Relaxed crystal structures

Ca2Au2BiSb (P3m1), relaxed in r2SCAN:
{"group": "P3m1", "cell": {"a": 4.736, "c": 7.83}, "sites": [["Ca", "1a", 0, 0, 0], ["Ca", "1a", 0, 0, 0.494], ["Au", "1b", "1/3", "2/3", 0.3001], ["Sb", "1c", "2/3", "1/3", 0.22], ["Au", "1c", "2/3", "1/3", 0.8266], ["Bi", "1b", "1/3", "2/3", 0.7173]]}

NaCa2AuBi2 (P3m1), relaxed in r2SCAN:
{"group": "P3m1", "cell": {"a": 4.954, "c": 7.826}, "sites": [["Ca", "1a", 0, 0, 0.99], ["Ca", "1a", 0, 0, 0.5056], ["Na", "1b", "1/3", "2/3", 0.2794], ["Bi", "1c", "2/3", "1/3", 0.2196], ["Au", "1c", "2/3", "1/3", 0.8242], ["Bi", "1b", "1/3", "2/3", 0.7163]]}

Ba2Ca2TlBi (P4mm), relaxed in r2SCAN:
{"group": "P4mm", "cell": {"a": 5.313, "c": 8.47}, "sites": [["Ca", "2c", 0.5, 0, 0], ["Tl", "1a", 0, 0, 0.2126], ["Ba", "1a", 0, 0, 0.6252], ["Bi", "1b", 0.5, 0.5, 0.7619], ["Ba", "1b", 0.5, 0.5, 0.3433]]}

Ba2Ca2TlSb (P4mm), relaxed in r2SCAN:
{"group": "P4mm", "cell": {"a": 5.269, "c": 8.401}, "sites": [["Ca", "2c", 0.5, 0, 0], ["Tl", "1a", 0, 0, 0.2168], ["Ba", "1a", 0, 0, 0.63], ["Sb", "1b", 0.5, 0.5, 0.7677], ["Ba", "1b", 0.5, 0.5, 0.3499]]}

Ba2Ca2TlAs (P4mm), relaxed in r2SCAN:
{"group": "P4mm", "cell": {"a": 5.165, "c": 8.136}, "sites": [["Ca", "2c", 0.5, 0, 0], ["Tl", "1a", 0, 0, 0.2287], ["Ba", "1a", 0, 0, 0.6422], ["As", "1b", 0.5, 0.5, 0.7886], ["Ba", "1b", 0.5, 0.5, 0.3742]]}
